Relaxed structures from a DFT study of C on N's site next to interstitial O in Si3N4 (P63/m)

They can include metastable forms and reference structures, such as a clean host or a free molecule. Learned potentials proposed many of the starting structures, and made any amorphous part.

A periodic cell (CN95OSi72, charge +1), relaxed in HSE06:
169
Lattice="0 -13.1593 0 11.3963 -6.5797 0 -3.7988 6.5797 11.6104" pbc="T T T"
N 8.617 -15.339 0.721
Si 5.399 -14.687 0.722
Si 10.019 -14.328 0.704
N 5.198 -12.965 0.721
N 1.366 -11.198 0.717
N 8.984 -11.177 0.742
Si -0.211 -10.487 0.705
Si 7.392 -10.482 0.748
N -0.005 -8.78 0.68
N 4.805 -8.793 0.73
Si 1.575 -8.107 0.699
Si 9.213 -8.083 0.734
Si 6.158 -7.716 0.746
N 1.424 -6.385 0.715
N 8.993 -6.367 0.728
N 5.183 -4.499 0.685
Si 3.573 -3.877 0.708
N 1.085 -2.222 0.693
N 3.805 -2.174 0.729
Si 2.434 -1.144 0.712
N 7.594 -8.743 0.873
Si 3.939 -9.293 2.145
N 10.185 -8.492 2.117
N 5.869 -6.672 2.114
Si 5.973 -4.949 2.145
Si 0.31 -2.722 2.146
N 10.379 -17.541 2.16
Si 7.821 -15.829 2.175
N 6.235 -15.132 2.178
N 2.37 -13.373 2.174
N 10.021 -13.397 2.157
Si 5.152 -12.036 2.171
Si 2.182 -11.657 2.172
Si 9.851 -11.686 2.16
N 3.779 -10.996 2.176
N 6.578 -11.042 2.176
N 2.378 -8.579 2.152
Si 1.413 -5.455 2.172
Si 8.997 -5.409 2.169
N 0.032 -4.418 2.174
N 2.794 -4.407 2.171
N 7.601 -4.393 2.183
N 8.619 -15.332 3.628
Si 5.399 -14.69 3.63
Si 10.024 -14.322 3.626
N 5.2 -12.968 3.629
N 9.017 -11.343 3.628
N 1.357 -11.206 3.626
Si 7.427 -10.739 3.627
Si -0.216 -10.486 3.624
C 7.945 -8.931 3.62
N -0.003 -8.781 3.624
N 4.634 -8.738 3.628
Si 1.582 -8.121 3.627
O 7.14 -8.006 3.641
Si 9.558 -8.009 3.623
Si 5.631 -7.397 3.631
N 1.454 -6.395 3.629
N 9.135 -6.348 3.624
N 5.173 -4.534 3.63
Si 3.57 -3.881 3.631
N 1.068 -2.222 3.628
N 3.804 -2.179 3.632
Si 2.429 -1.149 3.629
Si 5.153 -12.035 5.086
Si 2.183 -11.658 5.079
N 3.78 -10.996 5.078
N 6.579 -11.04 5.079
Si 3.939 -9.293 5.111
N 2.379 -8.579 5.101
N -1.376 -6.817 5.094
N 5.861 -6.67 5.148
Si 1.413 -5.454 5.086
Si 8.995 -5.41 5.08
Si -1.546 -5.106 5.096
Si 5.971 -4.948 5.115
N 0.031 -4.417 5.083
N 2.793 -4.405 5.091
N 7.6 -4.393 5.071
Si 0.307 -2.722 5.107
Si 7.82 -2.67 5.08
N 6.233 -1.974 5.083
N -1.217 -1.915 5.131
N 2.371 -0.214 5.084
N -1.019 2.197 5.086
N 7.591 -8.743 6.389
N 8.615 -15.339 6.534
N 5.2 -12.965 6.536
N 1.366 -11.201 6.533
N 8.984 -11.175 6.515
Si -0.211 -10.488 6.54
Si 7.391 -10.481 6.509
N 4.807 -8.797 6.527
Si 9.21 -8.084 6.517
Si -1.377 -7.749 6.545
Si 6.157 -7.716 6.513
N 1.427 -6.383 6.544
N 8.988 -6.369 6.52
N 3.804 -2.173 6.541
Si 5.399 -1.527 6.54
Si 2.432 -1.144 6.547
N -0.004 -8.781 6.561
Si 1.576 -8.107 6.554
N 5.182 -4.496 6.576
Si 3.573 -3.875 6.555
N 1.081 -2.219 6.561
Si 5.181 -12.006 7.978
N 3.798 -10.975 7.983
N 6.583 -10.974 7.96
Si 4.005 -9.265 7.992
N 2.427 -8.557 7.992
N -1.413 -6.782 7.981
N 6.168 -6.777 7.965
Si 1.383 -5.426 7.991
Si -1.591 -5.058 7.98
Si 6.002 -5.041 7.994
N 0 -4.39 7.984
N 2.778 -4.398 8.001
N 7.596 -4.387 7.987
Si 0.221 -2.68 7.988
Si 7.809 -2.673 7.985
N -1.369 -1.969 7.968
N 6.231 -1.961 7.993
N 2.388 -0.203 7.996
Si -2.425 1.154 7.982
Si 2.206 1.518 7.983
N -1.022 2.167 7.983
Si 7.384 -10.483 9.418
N 0 -8.77 9.44
N 4.823 -8.758 9.43
N 7.595 -8.767 9.385
Si 1.593 -8.098 9.44
Si -1.379 -7.731 9.432
Si 6.214 -7.727 9.419
N 1.417 -6.372 9.44
N -2.429 -4.604 9.426
N 5.168 -4.605 9.448
N 1.019 -2.173 9.439
Si -2.208 -1.52 9.418
Si 5.395 -1.514 9.44
Si 2.416 -1.148 9.448
N -2.395 0.201 9.427
N 5.212 0.208 9.431
N 1.37 1.972 9.426
Si -0.214 2.674 9.43
N -2.778 4.405 9.429
Si 3.587 -3.901 9.451
N 3.8 -2.185 9.475
Si 5.176 -12.002 10.877
N 3.8 -10.966 10.879
N 6.577 -10.986 10.869
Si 4.013 -9.252 10.88
N 2.438 -8.539 10.883
N -1.414 -6.779 10.877
N 6.185 -6.784 10.876
Si 1.382 -5.426 10.89
Si -1.594 -5.06 10.876
Si 6.007 -5.06 10.888
N -0.002 -4.394 10.881
N 2.783 -4.39 10.908
N 7.597 -4.393 10.885
Si 0.205 -2.684 10.875
Si 7.82 -2.681 10.877
N -1.377 -1.979 10.868
N 6.229 -1.968 10.893
N 2.374 -0.199 10.904
Si -2.418 1.149 10.878
Si 2.205 1.538 10.876
N -1.021 2.171 10.877

A periodic cell (CN95OSi72, net moment 1 μB), relaxed in HSE06:
169
Lattice="0 -13.1593 0 11.3963 -6.5797 0 -3.7988 6.5797 11.6104" pbc="T T T"
N 8.611 -15.321 0.723
Si 5.384 -14.681 0.723
Si 10.018 -14.305 0.722
N 5.196 -12.96 0.719
N 1.368 -11.183 0.724
N 8.966 -11.204 0.723
Si -0.205 -10.456 0.705
Si 7.386 -10.495 0.724
N 0.008 -8.75 0.701
N 7.598 -8.778 0.725
N 4.82 -8.749 0.729
Si 1.599 -8.093 0.721
Si 9.192 -8.112 0.728
Si 6.226 -7.735 0.725
N 1.422 -6.374 0.727
N 9.022 -6.375 0.706
N 5.168 -4.618 0.727
Si 3.584 -3.908 0.731
N 1.017 -2.176 0.728
N 3.794 -2.194 0.731
Si 2.415 -1.15 0.731
N 10.352 -17.47 2.14
Si 8.985 -5.357 2.107
Si 7.805 -15.814 2.177
N 6.217 -15.125 2.177
N 2.378 -13.36 2.181
N 9.988 -13.368 2.177
Si 5.165 -12.016 2.171
Si 2.2 -11.632 2.18
Si 9.809 -11.645 2.174
N 3.796 -10.968 2.172
N 6.574 -11.01 2.168
Si 4.005 -9.255 2.174
N 10.003 -8.658 2.155
N 2.425 -8.551 2.173
N 6.222 -6.787 2.185
Si 1.389 -5.442 2.184
Si 5.998 -5.064 2.179
N 0.009 -4.413 2.177
N 2.783 -4.412 2.18
N 7.582 -4.377 2.175
Si 0.221 -2.702 2.176
N 8.606 -15.32 3.628
Si 5.38 -14.678 3.627
Si 10.022 -14.317 3.628
N 5.195 -12.957 3.626
N 8.968 -11.199 3.627
N 1.392 -11.143 3.629
Si -0.221 -10.504 3.629
Si 7.367 -10.532 3.626
N -0.002 -8.778 3.628
N 4.802 -8.751 3.628
N 7.559 -8.819 3.627
Si 9.172 -8.254 3.628
Si 1.587 -8.116 3.63
Si 6.207 -7.75 3.628
N 1.422 -6.39 3.631
C 9.346 -6.412 3.629
N 5.164 -4.616 3.629
Si 3.579 -3.904 3.631
N 1.035 -2.222 3.629
N 3.792 -2.191 3.63
Si 2.403 -1.156 3.629
O -0.689 0.162 3.626
Si 5.165 -12.016 5.08
Si 2.2 -11.632 5.078
N 3.796 -10.968 5.084
N 6.574 -11.01 5.083
Si 4.005 -9.255 5.083
N 2.425 -8.551 5.086
N -1.408 -6.788 5.08
N 6.222 -6.786 5.07
Si 1.389 -5.442 5.079
Si -1.588 -5.066 5.082
Si 5.997 -5.064 5.079
N 0.009 -4.413 5.08
N 2.782 -4.412 5.082
N 7.581 -4.376 5.084
Si 0.221 -2.703 5.082
Si 7.804 -2.654 5.08
N -1.392 -2.077 5.1
N 6.217 -1.966 5.079
N 2.378 -0.201 5.077
N -1.044 2.27 5.117
Si 8.985 -5.356 5.15
N 8.61 -15.321 6.534
N 5.195 -12.961 6.531
N 1.368 -11.184 6.535
N 8.966 -11.203 6.532
Si 7.387 -10.494 6.526
N 7.599 -8.777 6.527
N 4.82 -8.748 6.528
Si 1.599 -8.093 6.538
Si 9.193 -8.111 6.528
Si -1.379 -7.725 6.535
Si 6.226 -7.735 6.53
N 1.422 -6.374 6.536
N 5.167 -4.618 6.531
Si 3.583 -3.909 6.532
N 1.018 -2.177 6.53
N 3.793 -2.194 6.53
Si 5.383 -1.523 6.532
Si 2.415 -1.151 6.528
Si -0.205 -10.456 6.552
N 0.008 -8.75 6.556
N 9.022 -6.374 6.551
Si 5.176 -12.007 7.975
N 3.799 -10.964 7.982
N 6.577 -10.986 7.976
Si 4.015 -9.25 7.982
N 2.432 -8.548 7.987
N -1.408 -6.781 7.988
N 6.195 -6.783 7.978
Si 1.379 -5.425 7.983
Si -1.591 -5.06 7.983
Si 6.009 -5.06 7.982
N 0 -4.386 7.982
N 2.779 -4.404 7.985
N 7.602 -4.387 7.982
Si 0.213 -2.672 7.983
Si 7.81 -2.67 7.984
N -1.37 -1.967 7.985
N 6.222 -1.975 7.98
N 2.388 -0.202 7.981
Si -2.411 1.154 8.003
Si 2.207 1.522 7.983
N -1.017 2.184 7.996
Si 7.388 -10.483 9.423
N 0.002 -8.769 9.443
N 4.821 -8.751 9.433
N 7.601 -8.77 9.424
Si 1.592 -8.098 9.435
Si -1.378 -7.73 9.438
Si 6.223 -7.73 9.431
N 1.408 -6.375 9.433
N -2.426 -4.608 9.433
N 5.172 -4.609 9.431
Si 3.586 -3.906 9.434
N 1.022 -2.173 9.433
N 3.799 -2.192 9.434
Si -2.204 -1.519 9.435
Si 5.39 -1.522 9.431
Si 2.421 -1.151 9.432
N -2.387 0.205 9.446
N 5.209 0.203 9.422
N 1.375 1.971 9.438
Si -0.209 2.677 9.445
N -2.78 4.409 9.435
Si 5.186 -12.006 10.865
N 3.804 -10.966 10.886
N 6.58 -10.975 10.872
Si 4.012 -9.249 10.883
N 2.425 -8.552 10.886
N -1.412 -6.781 10.889
N 6.191 -6.781 10.879
Si 1.376 -5.428 10.883
Si -1.593 -5.057 10.886
Si 6.006 -5.059 10.882
N 0 -4.385 10.884
N 2.778 -4.408 10.883
N 7.597 -4.386 10.886
Si 0.216 -2.672 10.884
Si 7.809 -2.671 10.886
N -1.366 -1.969 10.883
N 6.225 -1.969 10.881
N 2.396 -0.204 10.887
Si -2.419 1.156 10.893
Si 2.212 1.52 10.886
N -1.019 2.177 10.891

A periodic cell (CN95OSi72, charge -1), relaxed in HSE06:
169
Lattice="0 -13.1593 0 11.3963 -6.5797 0 -3.7988 6.5797 11.6104" pbc="T T T"
N 8.597 -15.304 0.717
Si 5.383 -14.682 0.726
Si 10.017 -14.31 0.725
N 5.208 -12.957 0.722
N 1.361 -11.184 0.725
N 8.968 -11.213 0.73
Si 7.392 -10.493 0.727
Si -0.222 -10.448 0.701
N 7.601 -8.779 0.723
N 0.011 -8.745 0.673
N 4.821 -8.746 0.728
Si 1.6 -8.1 0.725
Si 9.194 -8.101 0.723
Si 6.229 -7.734 0.725
N 1.426 -6.378 0.732
N 8.992 -6.381 0.669
N 5.152 -4.624 0.723
Si 3.574 -3.909 0.737
N 1.021 -2.183 0.725
N 3.792 -2.195 0.731
Si 2.414 -1.152 0.73
N 10.268 -17.42 2.07
Si 8.956 -5.374 2.086
N 7.551 -4.373 2.15
Si 7.803 -15.823 2.175
N 6.21 -15.128 2.175
N 2.393 -13.362 2.175
N 10.003 -13.391 2.188
Si 5.181 -12.007 2.173
Si 9.811 -11.67 2.182
Si 2.211 -11.633 2.178
N 3.809 -10.967 2.164
N 6.583 -10.986 2.176
Si 4.005 -9.252 2.176
N 2.422 -8.564 2.174
N 10.02 -8.62 2.154
N 6.212 -6.783 2.182
Si 1.38 -5.462 2.197
Si 5.984 -5.06 2.178
N 0.006 -4.417 2.18
N 2.77 -4.417 2.187
Si 0.219 -2.702 2.175
N 8.579 -15.316 3.628
Si 5.378 -14.679 3.627
Si 10.054 -14.396 3.628
N 5.208 -12.954 3.623
N 8.971 -11.207 3.627
N 1.437 -11.143 3.628
Si -0.288 -10.839 3.628
Si 7.397 -10.487 3.624
N -0.025 -8.905 3.628
N 4.817 -8.753 3.629
N 7.607 -8.766 3.625
Si 1.526 -8.196 3.631
Si 9.226 -8.138 3.627
Si 6.219 -7.741 3.628
N 1.399 -6.432 3.634
C 9.375 -6.297 3.628
N 5.146 -4.621 3.63
Si 3.568 -3.901 3.634
N 1.032 -2.218 3.629
N 3.786 -2.189 3.631
Si 2.397 -1.149 3.629
O -0.578 0.487 3.628
Si 5.181 -12.007 5.072
Si 2.211 -11.633 5.078
N 3.81 -10.967 5.088
N 6.584 -10.986 5.07
Si 4.005 -9.251 5.081
N 2.422 -8.564 5.088
N -1.393 -6.811 5.069
N 6.212 -6.783 5.073
Si 1.38 -5.462 5.072
Si -1.585 -5.09 5.072
Si 5.983 -5.06 5.082
N 0.007 -4.418 5.079
N 2.77 -4.417 5.082
N 7.551 -4.373 5.109
Si 0.219 -2.702 5.082
Si 7.802 -2.664 5.081
N -1.375 -2.04 5.1
N 6.209 -1.97 5.078
N 2.393 -0.203 5.084
Si 8.955 -5.374 5.17
N -1.128 2.32 5.184
N 8.595 -15.304 6.539
N 5.207 -12.958 6.52
N 1.361 -11.184 6.531
N 8.97 -11.212 6.524
Si 7.395 -10.491 6.518
N 7.603 -8.777 6.525
N 4.82 -8.744 6.529
Si 1.599 -8.099 6.537
Si 9.196 -8.1 6.531
Si -1.38 -7.73 6.532
Si 6.23 -7.733 6.53
N 1.426 -6.378 6.539
N 5.15 -4.625 6.538
Si 3.572 -3.911 6.533
N 1.024 -2.186 6.532
N 3.791 -2.197 6.535
Si 5.381 -1.523 6.527
Si 2.414 -1.152 6.528
Si -0.222 -10.448 6.554
N 0.011 -8.745 6.583
N 8.993 -6.38 6.587
Si 5.176 -12.004 7.963
N 3.797 -10.964 7.976
N 6.579 -10.984 7.964
Si 4.015 -9.249 7.981
N 2.434 -8.547 7.991
N -1.408 -6.781 7.988
N 6.191 -6.781 7.98
Si 1.378 -5.428 7.983
Si -1.59 -5.062 7.98
Si 6.005 -5.058 7.983
N 0 -4.388 7.982
N 2.773 -4.402 7.99
N 7.597 -4.382 7.995
Si 0.214 -2.675 7.983
Si 7.805 -2.666 7.983
N -1.367 -1.97 7.988
N 6.215 -1.977 7.979
N 2.385 -0.201 7.981
Si -2.414 1.158 8.017
Si 2.2 1.525 7.978
N -1.02 2.187 8.012
Si 7.388 -10.481 9.413
N 7.602 -8.768 9.413
N 4.82 -8.749 9.432
Si 1.589 -8.099 9.436
Si -1.38 -7.728 9.437
Si 6.223 -7.73 9.431
N 1.408 -6.375 9.435
N -2.425 -4.606 9.428
N 5.168 -4.609 9.435
Si 3.584 -3.904 9.436
N 1.024 -2.176 9.434
N 3.796 -2.19 9.435
Si -2.203 -1.518 9.436
Si 5.388 -1.519 9.428
Si 2.419 -1.149 9.432
N 5.207 0.204 9.407
N 1.372 1.972 9.438
N -2.784 4.413 9.435
N -0.001 -8.768 9.452
N -2.388 0.205 9.459
Si -0.213 2.678 9.451
Si 5.184 -12.001 10.85
N 3.8 -10.962 10.874
N 6.579 -10.973 10.852
Si 4.009 -9.245 10.883
N 2.42 -8.553 10.885
N -1.413 -6.78 10.889
N 6.19 -6.781 10.879
Si 1.376 -5.427 10.885
Si -1.6 -5.055 10.889
Si 6.006 -5.062 10.886
N -0.002 -4.386 10.884
N 2.778 -4.406 10.887
N 7.595 -4.387 10.891
Si 0.217 -2.672 10.886
Si 7.809 -2.673 10.885
N -1.363 -1.969 10.882
N 6.224 -1.972 10.876
N 2.391 -0.203 10.885
Si -2.421 1.154 10.904
Si 2.209 1.522 10.887
N -1.026 2.18 10.896

A periodic cell (CN95OSi72, charge +1), relaxed in DD-r2SCAN (24.8% exact exchange):
169
Lattice="0 -13.1054 0 11.3496 -6.5527 0 -3.7832 6.5527 11.5686" pbc="T T T"
N 8.578 -15.276 0.719
Si 5.374 -14.621 0.721
Si 9.975 -14.27 0.703
N 5.174 -12.907 0.719
N 1.36 -11.152 0.716
N 8.948 -11.132 0.741
Si -0.21 -10.444 0.705
Si 7.363 -10.438 0.747
N 4.782 -8.756 0.729
N -0.006 -8.744 0.68
Si 1.566 -8.07 0.699
Si 9.172 -8.045 0.732
Si 6.13 -7.684 0.746
N 1.416 -6.356 0.714
N 8.953 -6.336 0.726
N 5.163 -4.481 0.684
Si 3.561 -3.861 0.707
N 1.075 -2.212 0.693
N 3.788 -2.164 0.728
Si 2.42 -1.141 0.711
N 7.561 -8.706 0.87
Si 3.919 -9.252 2.139
N 2.365 -8.542 2.146
N 10.138 -8.453 2.112
N 5.846 -6.645 2.109
Si 5.947 -4.929 2.139
Si 0.303 -2.709 2.14
N 10.335 -17.468 2.154
Si 7.784 -15.76 2.168
N 6.205 -15.065 2.171
N 2.358 -13.319 2.168
N 9.98 -13.344 2.15
Si 5.129 -11.982 2.164
Si 2.172 -11.611 2.165
Si 9.811 -11.64 2.153
N 6.552 -10.994 2.17
N 3.761 -10.948 2.17
Si 1.408 -5.429 2.166
Si 8.956 -5.383 2.162
N 0.031 -4.398 2.167
N 2.783 -4.386 2.165
N 7.567 -4.371 2.176
N 8.58 -15.267 3.616
Si 5.373 -14.624 3.618
Si 9.98 -14.265 3.614
N 5.175 -12.91 3.617
N 8.982 -11.302 3.616
N 1.351 -11.16 3.614
Si 7.398 -10.703 3.615
Si -0.216 -10.443 3.612
C 7.916 -8.902 3.611
N -0.005 -8.744 3.612
N 4.612 -8.701 3.616
Si 1.572 -8.084 3.615
O 7.105 -7.987 3.626
Si 9.517 -7.97 3.612
Si 5.611 -7.37 3.619
N 1.446 -6.365 3.618
N 9.087 -6.319 3.612
N 5.154 -4.511 3.618
Si 3.557 -3.863 3.619
N 1.06 -2.213 3.616
N 3.786 -2.168 3.62
Si 2.415 -1.145 3.617
Si 5.13 -11.982 5.069
Si 2.172 -11.611 5.063
N 6.553 -10.993 5.062
N 3.762 -10.949 5.061
Si 3.92 -9.253 5.093
N 2.366 -8.541 5.084
N -1.37 -6.79 5.077
N 5.839 -6.643 5.128
Si 1.408 -5.428 5.069
Si 8.955 -5.384 5.064
Si -1.539 -5.087 5.08
Si 5.946 -4.929 5.097
N 0.03 -4.397 5.066
N 2.783 -4.384 5.074
N 7.566 -4.372 5.055
Si 0.301 -2.708 5.091
Si 7.783 -2.655 5.063
N 6.204 -1.96 5.066
N -1.216 -1.902 5.114
N 2.359 -0.214 5.067
N -1.015 2.189 5.068
N 7.558 -8.706 6.367
N 8.576 -15.275 6.512
N 5.176 -12.907 6.514
N 1.36 -11.155 6.51
N 8.948 -11.129 6.492
Si -0.21 -10.445 6.517
Si 7.362 -10.437 6.487
N 4.784 -8.759 6.504
N -0.006 -8.744 6.538
Si 1.567 -8.07 6.531
Si 9.17 -8.046 6.495
Si -1.374 -7.718 6.523
Si 6.129 -7.684 6.489
N 1.419 -6.353 6.521
N 8.949 -6.338 6.498
Si 3.56 -3.859 6.533
N 1.073 -2.209 6.539
N 3.787 -2.162 6.518
Si 5.373 -1.515 6.518
Si 2.419 -1.14 6.525
N 5.161 -4.479 6.553
N 6.556 -10.926 7.932
N 6.141 -6.75 7.937
N -1.368 -1.958 7.94
Si 5.159 -11.953 7.951
N 3.78 -10.928 7.955
Si 3.984 -9.224 7.964
N 2.413 -8.519 7.965
N -1.408 -6.755 7.954
Si 1.378 -5.4 7.963
Si -1.585 -5.039 7.953
Si 5.976 -5.021 7.966
N -0.002 -4.371 7.956
N 2.767 -4.377 7.973
N 7.563 -4.367 7.96
Si 0.216 -2.667 7.961
Si 7.772 -2.659 7.958
N 6.201 -1.95 7.965
N 2.377 -0.203 7.969
Si -2.415 1.154 7.955
Si 2.196 1.511 7.956
N -1.018 2.162 7.955
Si 7.354 -10.439 9.385
N -0.001 -8.732 9.407
N 4.799 -8.721 9.397
N 7.562 -8.73 9.353
Si 1.583 -8.06 9.407
Si -1.377 -7.7 9.4
Si 6.185 -7.696 9.386
N 1.41 -6.342 9.407
N -2.419 -4.585 9.393
N 5.148 -4.586 9.415
Si 3.573 -3.883 9.418
N 1.011 -2.164 9.407
N 3.783 -2.174 9.441
Si -2.201 -1.509 9.386
Si 5.37 -1.503 9.407
Si 2.402 -1.143 9.415
N -2.387 0.204 9.395
N 5.188 0.212 9.399
N 1.365 1.965 9.393
Si -0.212 2.665 9.397
N -2.77 4.387 9.397
Si 5.154 -11.948 10.839
N 3.782 -10.918 10.841
N 6.55 -10.938 10.831
Si 3.991 -9.211 10.842
N 2.423 -8.501 10.845
N -1.409 -6.752 10.84
N 6.158 -6.757 10.837
Si -1.589 -5.04 10.838
N -0.004 -4.374 10.843
N 7.564 -4.373 10.847
Si 0.199 -2.671 10.838
Si 7.783 -2.668 10.839
N -1.375 -1.968 10.83
Si -2.408 1.148 10.841
Si 2.195 1.531 10.839
N -1.016 2.166 10.84
Si 1.376 -5.4 10.851
Si 5.982 -5.04 10.85
N 2.772 -4.368 10.87
N 6.199 -1.957 10.855
N 2.362 -0.198 10.866

A periodic cell (CN95OSi72, net moment 1 μB), relaxed in DD-r2SCAN (24.8% exact exchange):
169
Lattice="0 -13.1054 0 11.3496 -6.5527 0 -3.7832 6.5527 11.5686" pbc="T T T"
N 8.574 -15.26 0.721
Si 5.36 -14.618 0.721
Si 9.974 -14.249 0.719
N 5.173 -12.904 0.717
N 8.931 -11.158 0.72
N 1.364 -11.138 0.721
Si 7.357 -10.452 0.722
Si -0.202 -10.414 0.704
N 0.007 -8.714 0.7
N 4.797 -8.714 0.726
N 7.566 -8.742 0.722
Si 1.591 -8.057 0.719
Si 9.153 -8.075 0.725
Si 6.198 -7.705 0.723
N 1.415 -6.345 0.725
N 8.985 -6.346 0.703
N 5.149 -4.599 0.725
Si 3.572 -3.892 0.728
N 1.01 -2.168 0.725
N 3.778 -2.184 0.728
Si 2.402 -1.148 0.728
N 10.315 -17.401 2.134
N 9.959 -8.619 2.148
Si 8.95 -5.335 2.1
Si 7.769 -15.75 2.169
N 6.189 -15.062 2.169
N 2.365 -13.307 2.174
N 9.946 -13.315 2.169
Si 5.144 -11.964 2.163
Si 2.191 -11.587 2.173
Si 9.768 -11.6 2.166
N 6.548 -10.963 2.16
N 3.779 -10.923 2.164
Si 3.985 -9.216 2.166
N 2.412 -8.514 2.166
N 6.195 -6.761 2.177
Si 1.384 -5.416 2.175
Si 5.975 -5.045 2.171
N 0.007 -4.394 2.17
N 2.773 -4.392 2.172
N 7.552 -4.359 2.166
Si 0.215 -2.69 2.168
N 8.569 -15.26 3.615
Si 5.356 -14.616 3.614
Si 9.977 -14.258 3.615
N 5.172 -12.902 3.613
N 8.932 -11.155 3.614
N 1.386 -11.098 3.616
Si -0.217 -10.453 3.616
Si 7.339 -10.49 3.613
N 7.527 -8.784 3.614
N -0.002 -8.737 3.616
N 4.78 -8.716 3.615
Si 9.131 -8.217 3.615
Si 1.58 -8.077 3.617
Si 6.18 -7.72 3.615
N 1.416 -6.359 3.618
C 9.295 -6.382 3.616
N 5.146 -4.598 3.616
Si 3.567 -3.888 3.618
N 1.027 -2.214 3.616
N 3.775 -2.182 3.617
Si 2.39 -1.154 3.616
O -0.685 0.147 3.614
Si 5.144 -11.964 5.062
Si 2.191 -11.587 5.059
N 6.548 -10.963 5.065
N 3.779 -10.923 5.066
Si 3.985 -9.216 5.065
N 2.412 -8.514 5.068
N -1.404 -6.762 5.062
N 6.195 -6.761 5.052
Si 1.384 -5.416 5.061
Si 8.95 -5.334 5.131
Si -1.581 -5.047 5.064
Si 5.974 -5.045 5.061
N 0.008 -4.394 5.062
N 2.772 -4.392 5.064
N 7.551 -4.359 5.066
Si 0.216 -2.69 5.064
Si 7.769 -2.644 5.062
N -1.39 -2.065 5.082
N 6.189 -1.957 5.06
N 2.365 -0.202 5.059
N -1.035 2.258 5.097
N 8.573 -15.26 6.51
N 5.173 -12.905 6.507
N 8.931 -11.158 6.509
N 1.365 -11.139 6.511
Si 7.358 -10.451 6.503
Si -0.202 -10.414 6.528
N 0.007 -8.714 6.532
N 4.797 -8.713 6.504
N 7.567 -8.741 6.504
Si 1.59 -8.057 6.514
Si 9.154 -8.074 6.505
Si -1.376 -7.696 6.512
Si 6.198 -7.705 6.506
N 1.415 -6.345 6.513
N 8.986 -6.345 6.529
N 5.148 -4.599 6.507
Si 3.571 -3.893 6.509
N 1.011 -2.169 6.506
N 3.777 -2.185 6.506
Si 5.359 -1.514 6.508
Si 2.402 -1.148 6.505
Si 5.156 -11.955 7.946
N 6.551 -10.94 7.947
N 6.169 -6.757 7.95
N 3.783 -10.919 7.953
Si 3.995 -9.211 7.954
N 2.419 -8.511 7.958
N -1.403 -6.755 7.959
Si 1.375 -5.401 7.955
Si -1.584 -5.041 7.955
Si 5.985 -5.041 7.953
N -0.001 -4.368 7.954
N 2.769 -4.385 7.956
N 7.571 -4.369 7.954
Si 0.208 -2.661 7.954
Si 7.774 -2.658 7.955
N -1.368 -1.959 7.957
N 6.194 -1.965 7.951
N 2.378 -0.204 7.952
Si -2.4 1.152 7.975
Si 2.198 1.514 7.954
N -1.011 2.177 7.967
Si 7.359 -10.44 9.389
N 0.001 -8.733 9.409
N 4.799 -8.716 9.399
N 7.569 -8.734 9.39
Si 1.584 -8.062 9.401
Si -1.375 -7.7 9.404
Si 6.195 -7.701 9.397
N 1.401 -6.346 9.399
N -2.414 -4.589 9.399
N 5.152 -4.591 9.397
Si 3.574 -3.891 9.4
N 1.015 -2.165 9.4
N 3.783 -2.183 9.399
Si -2.197 -1.51 9.401
Si 5.366 -1.513 9.397
Si 2.409 -1.148 9.398
N -2.378 0.207 9.413
N 5.187 0.204 9.388
N 1.371 1.962 9.404
Si -0.206 2.666 9.41
N -2.772 4.39 9.401
Si 5.166 -11.954 10.825
N 3.788 -10.921 10.847
N 6.554 -10.929 10.833
Si 3.992 -9.211 10.844
N 2.413 -8.516 10.846
N 6.165 -6.755 10.84
Si 1.371 -5.403 10.843
Si -1.586 -5.039 10.847
Si 5.982 -5.041 10.843
N -0.001 -4.367 10.845
N 2.768 -4.388 10.844
N 7.565 -4.367 10.847
Si 0.212 -2.66 10.845
Si 7.773 -2.66 10.846
N -1.363 -1.959 10.844
N 6.196 -1.961 10.841
N 2.386 -0.205 10.847
Si 2.203 1.511 10.847
N -1.407 -6.756 10.85
Si -2.408 1.154 10.854
N -1.014 2.17 10.851
